Relaxed structures from a DFT study of an adlayer of OH on Si-terminated tetragonal MoSi2(112)

They can include metastable forms and reference structures, such as a clean host or a free molecule. Learned potentials proposed many of the starting structures, and made any amorphous part.

A slab (H8Mo24O8Si60), relaxed in rev-vdW-DF2 with the first 48 atoms held:
100
Lattice="12.8556 0 0 -3.222 9.6417 0 0 0 25" pbc="T T F"
Si 3.178 3.18 6
Si 9.606 3.18 6
Si -0.039 6.394 6
Si 6.389 6.394 6
Si 3.172 9.608 6
Si 9.6 9.608 6
Si 5.609 2.397 6.673
Si 12.036 2.397 6.673
Si 2.392 5.611 6.673
Si 8.82 5.611 6.673
Si -0.825 8.825 6.673
Si 5.603 8.825 6.673
Mo 1.581 1.583 7.321
Mo 8.009 1.583 7.321
Mo 4.793 4.797 7.321
Mo 11.22 4.797 7.321
Mo 1.576 8.011 7.321
Mo 8.004 8.011 7.321
Si 3.982 0.769 7.968
Si 10.41 0.769 7.968
Si 0.765 3.983 7.968
Si 7.193 3.983 7.968
Si 3.977 7.197 7.968
Si 10.404 7.197 7.968
Si 3.196 3.199 8.641
Si 9.624 3.199 8.641
Si -0.02 6.413 8.641
Si 6.407 6.413 8.641
Si 3.191 9.627 8.641
Si 9.619 9.627 8.641
Mo 5.597 2.385 9.289
Mo 12.024 2.385 9.289
Mo 2.38 5.599 9.289
Mo 8.808 5.599 9.289
Mo -0.836 8.813 9.289
Mo 5.591 8.813 9.289
Si 1.57 1.571 9.937
Si 7.997 1.571 9.937
Si 4.781 4.785 9.937
Si 11.209 4.785 9.937
Si 1.564 7.999 9.937
Si 7.992 7.999 9.937
Si 4 0.787 10.609
Si 10.428 0.787 10.609
Si 0.784 4.001 10.609
Si 7.212 4.001 10.609
Si 3.995 7.215 10.609
Si 10.423 7.215 10.609
Mo -0.028 6.397 11.248
Mo 6.4 6.397 11.248
Mo 3.175 9.626 11.245
Mo 9.602 9.626 11.244
Mo 3.196 3.19 11.255
Mo 9.623 3.19 11.255
Si 5.613 2.398 11.868
Si 12.041 2.398 11.868
Si 2.383 5.62 11.853
Si 8.811 5.62 11.852
Si -0.811 8.824 11.946
Si 5.617 8.824 11.946
Si 1.58 1.576 12.718
Si 8.008 1.576 12.718
Si 1.578 8.016 12.72
Si 8.005 8.016 12.72
Si 4.799 4.793 12.752
Si 11.227 4.793 12.752
Mo 4.006 7.216 13.108
Mo 10.433 7.216 13.108
Mo 4.03 0.82 13.174
Mo 10.457 0.82 13.174
Mo 0.791 4.015 13.155
Mo 7.219 4.015 13.155
Si 3.16 3.165 13.812
Si 9.588 3.165 13.811
Si 0.048 6.38 13.826
Si 6.476 6.379 13.826
Si 3.188 9.631 13.801
Si 9.615 9.63 13.8
Si -0.731 2.425 14.471
Si 5.698 2.424 14.471
Si 2.604 5.598 14.453
Si 9.031 5.598 14.453
Si -1.294 8.257 14.975
Si 5.135 8.257 14.975
O -0.135 9.513 15.061
O 6.293 9.513 15.062
H 3.447 0.093 15.94
H 9.878 0.091 15.94
O 5.532 2.296 16.145
O 11.959 2.297 16.145
O 2.705 5.742 16.138
O 9.131 5.742 16.137
O -1.542 7.981 16.586
O 4.888 7.98 16.586
H -0.368 2.936 16.65
H 6.066 2.931 16.651
H 2.148 5.14 16.659
H 8.573 5.138 16.657
H -2.225 7.295 16.736
H 4.205 7.294 16.736

A slab (H8Mo24O8Si60), relaxed in rev-vdW-DF2 with the first 48 atoms held:
100
Lattice="12.8556 0 0 -3.222 9.6417 0 0 0 25" pbc="T T F"
Si 3.178 3.18 6
Si 9.606 3.18 6
Si -0.039 6.394 6
Si 6.389 6.394 6
Si 3.172 9.608 6
Si 9.6 9.608 6
Si 5.609 2.397 6.673
Si 12.036 2.397 6.673
Si 2.392 5.611 6.673
Si 8.82 5.611 6.673
Si -0.825 8.825 6.673
Si 5.603 8.825 6.673
Mo 1.581 1.583 7.321
Mo 8.009 1.583 7.321
Mo 4.793 4.797 7.321
Mo 11.22 4.797 7.321
Mo 1.576 8.011 7.321
Mo 8.004 8.011 7.321
Si 3.982 0.769 7.968
Si 10.41 0.769 7.968
Si 0.765 3.983 7.968
Si 7.193 3.983 7.968
Si 3.977 7.197 7.968
Si 10.404 7.197 7.968
Si 3.196 3.199 8.641
Si 9.624 3.199 8.641
Si -0.02 6.413 8.641
Si 6.407 6.413 8.641
Si 3.191 9.627 8.641
Si 9.619 9.627 8.641
Mo 5.597 2.385 9.289
Mo 12.024 2.385 9.289
Mo 2.38 5.599 9.289
Mo 8.808 5.599 9.289
Mo -0.836 8.813 9.289
Mo 5.591 8.813 9.289
Si 1.57 1.571 9.937
Si 7.997 1.571 9.937
Si 4.781 4.785 9.937
Si 11.209 4.785 9.937
Si 1.564 7.999 9.937
Si 7.992 7.999 9.937
Si 4 0.787 10.609
Si 10.428 0.787 10.609
Si 0.784 4.001 10.609
Si 7.212 4.001 10.609
Si 3.995 7.215 10.609
Si 10.423 7.215 10.609
Mo 6.399 6.396 11.244
Mo 3.175 9.617 11.244
Mo 3.188 3.198 11.253
Mo 9.621 3.19 11.254
Mo -0.017 6.398 11.252
Mo 9.61 9.629 11.27
Si 5.631 2.402 11.852
Si 2.379 5.601 11.862
Si 8.826 5.636 11.856
Si -0.815 8.847 11.857
Si 5.6 8.805 11.945
Si 12.034 2.387 11.97
Si 1.588 1.599 12.694
Si 7.998 1.581 12.72
Si 4.801 4.787 12.747
Si 11.223 4.788 12.703
Si 1.582 8.006 12.744
Si 8.011 8.013 12.725
Mo 4.02 0.794 13.132
Mo 7.217 4.02 13.137
Mo -2.4 7.225 13.126
Mo 3.992 7.206 13.118
Mo 10.416 0.804 13.168
Mo 0.831 4.043 13.182
Si 6.384 0.011 13.818
Si 3.192 3.138 13.813
Si 9.581 3.179 13.818
Si -0.029 6.375 13.804
Si 6.465 6.379 13.819
Si -3.147 9.547 13.832
Si 5.623 2.485 14.46
Si 2.621 5.601 14.463
Si 8.995 5.594 14.46
Si -0.587 8.751 14.476
Si 11.86 1.767 14.887
Si 5.085 8.245 14.997
O 6.246 9.485 15.043
O -0.03 3.174 15.146
H -0.556 3.898 15.546
H 9.884 0.109 15.894
O 5.563 2.441 16.136
O 2.703 5.671 16.149
O 9.043 5.7 16.139
O -0.688 8.778 16.147
O 11.341 1.381 16.442
H -1.293 8.111 16.516
H 6.29 2.92 16.567
H 2.294 4.937 16.64
H 8.375 5.18 16.617
O 4.857 7.965 16.607
H 4.176 7.28 16.769
H 12.009 1.302 17.143

A slab (H8Mo24O8Si60), relaxed in rev-vdW-DF2 with the first 48 atoms held:
100
Lattice="12.8556 0 0 -3.222 9.6417 0 0 0 25" pbc="T T F"
Si 3.178 3.18 6
Si 9.606 3.18 6
Si -0.039 6.394 6
Si 6.389 6.394 6
Si 3.172 9.608 6
Si 9.6 9.608 6
Si 5.609 2.397 6.673
Si 12.036 2.397 6.673
Si 2.392 5.611 6.673
Si 8.82 5.611 6.673
Si -0.825 8.825 6.673
Si 5.603 8.825 6.673
Mo 1.581 1.583 7.321
Mo 8.009 1.583 7.321
Mo 4.793 4.797 7.321
Mo 11.22 4.797 7.321
Mo 1.576 8.011 7.321
Mo 8.004 8.011 7.321
Si 3.982 0.769 7.968
Si 10.41 0.769 7.968
Si 0.765 3.983 7.968
Si 7.193 3.983 7.968
Si 3.977 7.197 7.968
Si 10.404 7.197 7.968
Si 3.196 3.199 8.641
Si 9.624 3.199 8.641
Si -0.02 6.413 8.641
Si 6.407 6.413 8.641
Si 3.191 9.627 8.641
Si 9.619 9.627 8.641
Mo 5.597 2.385 9.289
Mo 12.024 2.385 9.289
Mo 2.38 5.599 9.289
Mo 8.808 5.599 9.289
Mo -0.836 8.813 9.289
Mo 5.591 8.813 9.289
Si 1.57 1.571 9.937
Si 7.997 1.571 9.937
Si 4.781 4.785 9.937
Si 11.209 4.785 9.937
Si 1.564 7.999 9.937
Si 7.992 7.999 9.937
Si 4 0.787 10.609
Si 10.428 0.787 10.609
Si 0.784 4.001 10.609
Si 7.212 4.001 10.609
Si 3.995 7.215 10.609
Si 10.423 7.215 10.609
Mo 3.185 9.632 11.249
Mo 9.607 9.617 11.235
Mo 3.201 3.185 11.257
Mo 9.613 3.193 11.256
Mo -0.004 6.421 11.287
Mo 6.401 6.407 11.254
Si 5.611 2.394 11.874
Si 12.044 2.386 11.862
Si 2.382 5.629 11.872
Si 8.811 5.61 11.867
Si 5.615 8.829 11.856
Si -0.822 8.824 11.987
Si 1.623 8.057 12.578
Si 1.567 1.577 12.703
Si 11.155 4.734 12.653
Si 4.803 4.776 12.72
Si 7.998 1.57 12.771
Si 7.976 7.992 12.789
Mo 10.424 0.791 13.129
Mo 0.79 4.006 13.125
Mo 4.013 7.223 13.137
Mo 10.433 7.22 13.145
Mo 4.03 0.827 13.18
Mo 7.22 4.011 13.158
Si 3.183 3.14 13.821
Si 6.356 6.374 13.847
Si 3.154 9.558 13.826
Si 9.553 9.631 13.797
Si 9.579 3.156 13.862
Si -0.198 6.134 13.86
Si 2.693 5.455 14.42
Si 5.758 2.392 14.483
Si -0.771 2.465 14.48
Si 8.824 5.783 14.482
Si 5.642 8.915 14.467
Si -1.275 8.245 15.111
O -0.216 9.611 15.102
O 0.115 7.066 15.343
H 2.75 0.678 15.721
H 0.952 6.962 15.874
O 2.379 5.706 16.082
O 5.668 8.924 16.142
O 5.59 2.276 16.153
O -0.711 2.448 16.154
O 8.89 5.9 16.164
H 1.915 4.956 16.504
H 11.583 1.778 16.584
O -1.899 8.335 16.639
H 5.017 8.336 16.564
H 6.213 2.827 16.655
H 8.231 5.389 16.663
H 10.2 7.732 16.773

A slab (H12Mo24O12Si60), relaxed in rev-vdW-DF2 with the first 48 atoms held:
108
Lattice="12.8556 0 0 -3.222 9.6417 0 0 0 25" pbc="T T F"
Si 3.178 3.18 6
Si 9.606 3.18 6
Si -0.039 6.394 6
Si 6.389 6.394 6
Si 3.172 9.608 6
Si 9.6 9.608 6
Si 5.609 2.397 6.673
Si 12.036 2.397 6.673
Si 2.392 5.611 6.673
Si 8.82 5.611 6.673
Si -0.825 8.825 6.673
Si 5.603 8.825 6.673
Mo 1.581 1.583 7.321
Mo 8.009 1.583 7.321
Mo 4.793 4.797 7.321
Mo 11.22 4.797 7.321
Mo 1.576 8.011 7.321
Mo 8.004 8.011 7.321
Si 3.982 0.769 7.968
Si 10.41 0.769 7.968
Si 0.765 3.983 7.968
Si 7.193 3.983 7.968
Si 3.977 7.197 7.968
Si 10.404 7.197 7.968
Si 3.196 3.199 8.641
Si 9.624 3.199 8.641
Si -0.02 6.413 8.641
Si 6.407 6.413 8.641
Si 3.191 9.627 8.641
Si 9.619 9.627 8.641
Mo 5.597 2.385 9.289
Mo 12.024 2.385 9.289
Mo 2.38 5.599 9.289
Mo 8.808 5.599 9.289
Mo -0.836 8.813 9.289
Mo 5.591 8.813 9.289
Si 1.57 1.571 9.937
Si 7.997 1.571 9.937
Si 4.781 4.785 9.937
Si 11.209 4.785 9.937
Si 1.564 7.999 9.937
Si 7.992 7.999 9.937
Si 4 0.787 10.609
Si 10.428 0.787 10.609
Si 0.784 4.001 10.609
Si 7.212 4.001 10.609
Si 3.995 7.215 10.609
Si 10.423 7.215 10.609
Mo 9.611 3.18 11.231
Mo 6.391 6.398 11.208
Mo 9.607 9.626 11.237
Mo 3.194 3.183 11.263
Mo -0.008 6.409 11.294
Mo 3.184 9.622 11.265
Si 5.596 2.381 11.883
Si 12 2.391 11.882
Si 2.373 5.611 11.882
Si 8.738 5.629 11.924
Si -0.813 8.81 11.98
Si 5.641 8.759 12.013
Si 4.83 4.799 12.53
Si 8.038 1.618 12.638
Si 11.154 4.708 12.621
Si 1.63 8.038 12.587
Si 8.04 8.049 12.559
Si 1.571 1.581 12.699
Mo 0.775 3.992 13.135
Mo 7.194 4.012 13.135
Mo 10.438 7.213 13.145
Mo 4.007 0.804 13.179
Mo 10.452 0.823 13.168
Mo 4.014 7.188 13.201
Si 3.221 3.129 13.822
Si 3.138 9.537 13.817
Si 9.552 9.557 13.781
Si -0.194 6.113 13.851
Si 9.425 2.949 14.254
Si 2.656 5.423 14.432
Si 9.156 5.379 14.414
Si 5.927 2.228 14.458
Si -0.615 2.319 14.487
Si 5.934 5.642 14.572
O 9.543 0.017 15.05
Si 5.347 8.263 15.037
Si -1.269 8.217 15.112
O -0.233 9.604 15.11
O 6.755 7.161 15.166
O 0.131 7.063 15.329
H 2.629 0.705 15.63
H 9.264 0.818 15.604
H 7.492 7.078 15.824
O 9.011 2.435 15.873
H 0.959 6.944 15.872
O 6.012 2.329 16.139
H 8.052 2.494 16.092
O 5.495 5.056 16.113
O 2.378 5.716 16.112
O 8.955 5.75 16.087
O -0.626 2.151 16.16
H 5.8 3.261 16.402
H 1.96 4.965 16.574
H 8.622 5.003 16.623
O 4.8 8.196 16.617
H -0.547 2.984 16.653
H 4.969 5.676 16.655
H 3.839 8.079 16.69
O -1.87 8.288 16.652
H 10.241 7.674 16.794

A slab (H12Mo24O12Si60), relaxed in rev-vdW-DF2 with the first 48 atoms held:
108
Lattice="12.8556 0 0 -3.222 9.6417 0 0 0 25" pbc="T T F"
Si 3.178 3.18 6
Si 9.606 3.18 6
Si -0.039 6.394 6
Si 6.389 6.394 6
Si 3.172 9.608 6
Si 9.6 9.608 6
Si 5.609 2.397 6.673
Si 12.036 2.397 6.673
Si 2.392 5.611 6.673
Si 8.82 5.611 6.673
Si -0.825 8.825 6.673
Si 5.603 8.825 6.673
Mo 1.581 1.583 7.321
Mo 8.009 1.583 7.321
Mo 4.793 4.797 7.321
Mo 11.22 4.797 7.321
Mo 1.576 8.011 7.321
Mo 8.004 8.011 7.321
Si 3.982 0.769 7.968
Si 10.41 0.769 7.968
Si 0.765 3.983 7.968
Si 7.193 3.983 7.968
Si 3.977 7.197 7.968
Si 10.404 7.197 7.968
Si 3.196 3.199 8.641
Si 9.624 3.199 8.641
Si -0.02 6.413 8.641
Si 6.407 6.413 8.641
Si 3.191 9.627 8.641
Si 9.619 9.627 8.641
Mo 5.597 2.385 9.289
Mo 12.024 2.385 9.289
Mo 2.38 5.599 9.289
Mo 8.808 5.599 9.289
Mo -0.836 8.813 9.289
Mo 5.591 8.813 9.289
Si 1.57 1.571 9.937
Si 7.997 1.571 9.937
Si 4.781 4.785 9.937
Si 11.209 4.785 9.937
Si 1.564 7.999 9.937
Si 7.992 7.999 9.937
Si 4 0.787 10.609
Si 10.428 0.787 10.609
Si 0.784 4.001 10.609
Si 7.212 4.001 10.609
Si 3.995 7.215 10.609
Si 10.423 7.215 10.609
Mo 9.611 3.178 11.234
Mo 6.391 6.401 11.21
Mo 9.608 9.628 11.241
Mo 3.192 3.183 11.264
Mo -0.009 6.41 11.29
Mo 3.183 9.619 11.263
Si 5.597 2.381 11.887
Si 12.01 2.38 11.881
Si 2.373 5.613 11.882
Si 8.737 5.629 11.921
Si -0.813 8.815 11.982
Si 5.635 8.761 12.014
Si 4.831 4.8 12.527
Si 8.037 1.61 12.637
Si 11.148 4.721 12.606
Si 1.628 8.04 12.587
Si 8.042 8.05 12.561
Si 1.567 1.588 12.711
Mo 0.766 3.999 13.13
Mo 7.2 4.012 13.136
Mo 10.437 7.211 13.14
Mo 4.011 0.804 13.178
Mo 10.451 0.827 13.172
Mo 4.009 7.184 13.206
Si 3.217 3.126 13.819
Si -0.194 6.129 13.845
Si 3.139 9.533 13.818
Si 9.53 9.574 13.794
Si 9.41 2.984 14.236
Si 2.635 5.421 14.437
Si 9.152 5.411 14.42
Si 5.965 2.212 14.464
Si -0.819 2.56 14.495
Si 5.926 5.633 14.575
Si 5.333 8.253 15.044
O 9.536 0.01 15.051
Si -1.278 8.228 15.106
O -0.246 9.617 15.11
O 6.738 7.154 15.182
O 0.132 7.082 15.316
H 2.607 0.726 15.612
H 9.222 0.815 15.574
H 7.479 7.069 15.837
O 9.048 2.439 15.878
H 0.947 6.945 15.875
O 6.059 2.317 16.146
H 8.095 2.496 16.124
O 5.482 5.035 16.111
O 2.332 5.688 16.114
O 8.946 5.78 16.093
O -0.791 2.563 16.168
H 5.826 3.246 16.405
H 1.847 4.952 16.539
H 11.247 2.24 16.596
H 8.629 5.033 16.638
H 4.923 5.629 16.648
O 4.789 8.216 16.625
O -1.886 8.284 16.645
H 3.829 8.097 16.705
H 10.254 7.634 16.784

A slab (H12Mo24O12Si60), relaxed in rev-vdW-DF2 with the first 48 atoms held:
108
Lattice="12.8556 0 0 -3.222 9.6417 0 0 0 25" pbc="T T F"
Si 3.178 3.18 6
Si 9.606 3.18 6
Si -0.039 6.394 6
Si 6.389 6.394 6
Si 3.172 9.608 6
Si 9.6 9.608 6
Si 5.609 2.397 6.673
Si 12.036 2.397 6.673
Si 2.392 5.611 6.673
Si 8.82 5.611 6.673
Si -0.825 8.825 6.673
Si 5.603 8.825 6.673
Mo 1.581 1.583 7.321
Mo 8.009 1.583 7.321
Mo 4.793 4.797 7.321
Mo 11.22 4.797 7.321
Mo 1.576 8.011 7.321
Mo 8.004 8.011 7.321
Si 3.982 0.769 7.968
Si 10.41 0.769 7.968
Si 0.765 3.983 7.968
Si 7.193 3.983 7.968
Si 3.977 7.197 7.968
Si 10.404 7.197 7.968
Si 3.196 3.199 8.641
Si 9.624 3.199 8.641
Si -0.02 6.413 8.641
Si 6.407 6.413 8.641
Si 3.191 9.627 8.641
Si 9.619 9.627 8.641
Mo 5.597 2.385 9.289
Mo 12.024 2.385 9.289
Mo 2.38 5.599 9.289
Mo 8.808 5.599 9.289
Mo -0.836 8.813 9.289
Mo 5.591 8.813 9.289
Si 1.57 1.571 9.937
Si 7.997 1.571 9.937
Si 4.781 4.785 9.937
Si 11.209 4.785 9.937
Si 1.564 7.999 9.937
Si 7.992 7.999 9.937
Si 4 0.787 10.609
Si 10.428 0.787 10.609
Si 0.784 4.001 10.609
Si 7.212 4.001 10.609
Si 3.995 7.215 10.609
Si 10.423 7.215 10.609
Mo 3.189 3.179 11.232
Mo 6.393 6.393 11.213
Mo 9.605 9.624 11.238
Mo 9.613 3.184 11.266
Mo -0.012 6.413 11.289
Mo 3.183 9.625 11.256
Si 5.562 2.396 11.884
Si 12.035 2.378 11.872
Si 2.373 5.587 11.899
Si 8.735 5.647 11.918
Si -0.814 8.812 11.981
Si 5.637 8.755 12.015
Si 4.821 4.798 12.534
Si 11.176 4.733 12.599
Si 1.628 8.037 12.575
Si 8.036 8.054 12.563
Si 1.602 1.611 12.661
Si 8.005 1.589 12.667
Mo 0.771 3.994 13.12
Mo 4.009 0.812 13.17
Mo 10.443 0.831 13.169
Mo 7.197 3.998 13.166
Mo 4.011 7.187 13.183
Mo 10.437 7.216 13.154
Si 9.62 3.134 13.837
Si 3.117 9.533 13.807
Si 9.553 9.557 13.783
Si -0.196 6.108 13.87
Si 3.033 2.992 14.214
Si 5.794 2.279 14.444
Si 2.703 5.385 14.413
Si -0.583 2.322 14.49
Si 9.109 5.463 14.452
Si 5.932 5.64 14.605
Si 5.274 8.253 15.039
O 9.468 0.04 15.067
O 6.722 7.204 15.147
Si -1.222 8.244 15.11
O -0.217 9.633 15.087
O 0.18 7.084 15.303
H 2.666 0.802 15.565
H 9.114 0.758 15.62
O 2.632 2.542 15.893
H 0.998 6.874 15.851
H 7.399 7.15 15.867
O 2.35 5.752 16.067
O 8.891 5.752 16.124
O -0.636 2.234 16.162
O 5.683 2.364 16.165
O 5.562 5.21 16.19
H 3.459 2.55 16.42
H 5.58 4.246 16.367
H 5.762 1.521 16.645
H 0.217 2.483 16.566
H 2.053 4.96 16.56
H 8.37 5.079 16.602
O 4.706 8.328 16.602
O -1.826 8.303 16.65
H 4.106 7.59 16.817
H -2.557 7.676 16.799

A slab (H12Mo24O12Si60), relaxed in rev-vdW-DF2 with the first 48 atoms held:
108
Lattice="12.8556 0 0 -3.222 9.6417 0 0 0 25" pbc="T T F"
Si 3.178 3.18 6
Si 9.606 3.18 6
Si -0.039 6.394 6
Si 6.389 6.394 6
Si 3.172 9.608 6
Si 9.6 9.608 6
Si 5.609 2.397 6.673
Si 12.036 2.397 6.673
Si 2.392 5.611 6.673
Si 8.82 5.611 6.673
Si -0.825 8.825 6.673
Si 5.603 8.825 6.673
Mo 1.581 1.583 7.321
Mo 8.009 1.583 7.321
Mo 4.793 4.797 7.321
Mo 11.22 4.797 7.321
Mo 1.576 8.011 7.321
Mo 8.004 8.011 7.321
Si 3.982 0.769 7.968
Si 10.41 0.769 7.968
Si 0.765 3.983 7.968
Si 7.193 3.983 7.968
Si 3.977 7.197 7.968
Si 10.404 7.197 7.968
Si 3.196 3.199 8.641
Si 9.624 3.199 8.641
Si -0.02 6.413 8.641
Si 6.407 6.413 8.641
Si 3.191 9.627 8.641
Si 9.619 9.627 8.641
Mo 5.597 2.385 9.289
Mo 12.024 2.385 9.289
Mo 2.38 5.599 9.289
Mo 8.808 5.599 9.289
Mo -0.836 8.813 9.289
Mo 5.591 8.813 9.289
Si 1.57 1.571 9.937
Si 7.997 1.571 9.937
Si 4.781 4.785 9.937
Si 11.209 4.785 9.937
Si 1.564 7.999 9.937
Si 7.992 7.999 9.937
Si 4 0.787 10.609
Si 10.428 0.787 10.609
Si 0.784 4.001 10.609
Si 7.212 4.001 10.609
Si 3.995 7.215 10.609
Si 10.423 7.215 10.609
Mo 3.189 3.178 11.232
Mo 6.393 6.393 11.213
Mo 9.604 9.622 11.234
Mo 9.611 3.184 11.268
Mo -0.011 6.415 11.292
Mo 3.183 9.626 11.257
Si 5.566 2.39 11.885
Si 12.033 2.378 11.87
Si 2.374 5.585 11.903
Si 8.734 5.651 11.919
Si -0.815 8.814 11.976
Si 5.638 8.757 12.018
Si 4.817 4.8 12.526
Si 11.179 4.737 12.592
Si 1.631 8.032 12.58
Si 8.037 8.058 12.565
Si 1.603 1.6 12.653
Si 8.003 1.594 12.668
Mo 0.771 3.994 13.118
Mo 4.013 0.81 13.176
Mo 10.447 0.831 13.173
Mo 7.191 4.001 13.164
Mo 4.014 7.184 13.178
Mo 10.439 7.216 13.156
Si 9.617 3.134 13.839
Si 3.106 9.54 13.81
Si 9.571 9.554 13.774
Si -0.197 6.099 13.882
Si 2.996 2.98 14.247
Si 2.712 5.377 14.428
Si -0.5 2.283 14.473
Si 5.685 2.384 14.457
Si 9.1 5.464 14.455
Si 5.941 5.679 14.583
Si 5.268 8.258 15.041
O 9.431 0.072 15.09
O 6.749 7.249 15.109
Si -1.213 8.246 15.107
O -0.177 9.603 15.078
O 0.144 7.044 15.346
H 8.928 0.815 15.474
H 2.762 0.789 15.584
H 7.402 7.177 15.849
O 2.632 2.42 15.885
H 0.99 6.874 15.866
H 1.684 2.502 16.142
O 2.378 5.797 16.075
O 8.869 5.757 16.124
O -0.308 2.275 16.162
O 5.636 2.473 16.157
O 5.601 5.26 16.171
H 5.556 4.285 16.321
H 12.233 1.482 16.634
H 4.828 2.09 16.554
H 2.134 5.038 16.64
H 8.297 5.112 16.585
O 4.717 8.275 16.604
O -1.86 8.353 16.633
H 4.094 7.551 16.795
H -2.54 7.674 16.795

A slab (H14Mo24O14Si60), relaxed in rev-vdW-DF2 with the first 48 atoms held:
112
Lattice="12.8556 0 0 -3.222 9.6417 0 0 0 25" pbc="T T F"
Si 3.178 3.18 6
Si 9.606 3.18 6
Si -0.039 6.394 6
Si 6.389 6.394 6
Si 3.172 9.608 6
Si 9.6 9.608 6
Si 5.609 2.397 6.673
Si 12.036 2.397 6.673
Si 2.392 5.611 6.673
Si 8.82 5.611 6.673
Si -0.825 8.825 6.673
Si 5.603 8.825 6.673
Mo 1.581 1.583 7.321
Mo 8.009 1.583 7.321
Mo 4.793 4.797 7.321
Mo 11.22 4.797 7.321
Mo 1.576 8.011 7.321
Mo 8.004 8.011 7.321
Si 3.982 0.769 7.968
Si 10.41 0.769 7.968
Si 0.765 3.983 7.968
Si 7.193 3.983 7.968
Si 3.977 7.197 7.968
Si 10.404 7.197 7.968
Si 3.196 3.199 8.641
Si 9.624 3.199 8.641
Si -0.02 6.413 8.641
Si 6.407 6.413 8.641
Si 3.191 9.627 8.641
Si 9.619 9.627 8.641
Mo 5.597 2.385 9.289
Mo 12.024 2.385 9.289
Mo 2.38 5.599 9.289
Mo 8.808 5.599 9.289
Mo -0.836 8.813 9.289
Mo 5.591 8.813 9.289
Si 1.57 1.571 9.937
Si 7.997 1.571 9.937
Si 4.781 4.785 9.937
Si 11.209 4.785 9.937
Si 1.564 7.999 9.937
Si 7.992 7.999 9.937
Si 4 0.787 10.609
Si 10.428 0.787 10.609
Si 0.784 4.001 10.609
Si 7.212 4.001 10.609
Si 3.995 7.215 10.609
Si 10.423 7.215 10.609
Mo 3.179 3.184 11.227
Mo 9.607 3.184 11.227
Mo -0.034 6.39 11.216
Mo 6.394 6.39 11.216
Mo 3.191 9.625 11.258
Mo 9.619 9.625 11.258
Si 5.562 2.404 11.893
Si 11.99 2.404 11.893
Si 2.322 5.615 11.908
Si 8.75 5.614 11.908
Si -0.783 8.748 12.011
Si 5.645 8.748 12.011
Si 4.795 4.788 12.534
Si 11.223 4.788 12.534
Si 1.6 1.617 12.627
Si 8.028 1.617 12.627
Si 1.628 8.042 12.569
Si 8.056 8.042 12.569
Mo 4.02 0.822 13.153
Mo 10.448 0.822 13.153
Mo 0.767 4.019 13.157
Mo 7.195 4.019 13.157
Mo 4.013 7.183 13.199
Mo 10.441 7.183 13.199
Si 3.121 9.533 13.811
Si 9.549 9.533 13.812
Si 3.018 2.952 14.172
Si 9.446 2.952 14.173
Si 2.618 5.413 14.402
Si 9.046 5.413 14.402
Si -0.572 2.267 14.468
Si 5.856 2.267 14.468
Si -0.535 5.656 14.578
Si 5.892 5.656 14.578
O 3.062 0.041 15.039
O 9.49 0.041 15.039
Si -1.13 8.273 15.048
Si 5.298 8.272 15.048
O 0.299 7.186 15.201
O 6.727 7.185 15.201
H 2.722 0.824 15.56
H 9.149 0.823 15.56
O 2.782 2.591 15.863
O 9.21 2.591 15.863
H 0.904 7.102 15.974
H 7.333 7.099 15.974
O 5.594 2.341 16.131
O 12.022 2.341 16.131
O -0.996 5.084 16.111
O 5.431 5.084 16.111
O 2.532 5.584 16.112
O 8.958 5.584 16.112
H 3.675 2.456 16.272
H 10.102 2.456 16.272
H -0.706 3.281 16.417
H 5.722 3.281 16.417
H 4.578 5.432 16.45
H 2.198 4.759 16.528
H 8.625 4.76 16.528
H 11.01 5.436 16.453
O -1.677 8.325 16.618
O 4.751 8.326 16.618
H -2.568 7.962 16.747
H 3.862 7.957 16.75
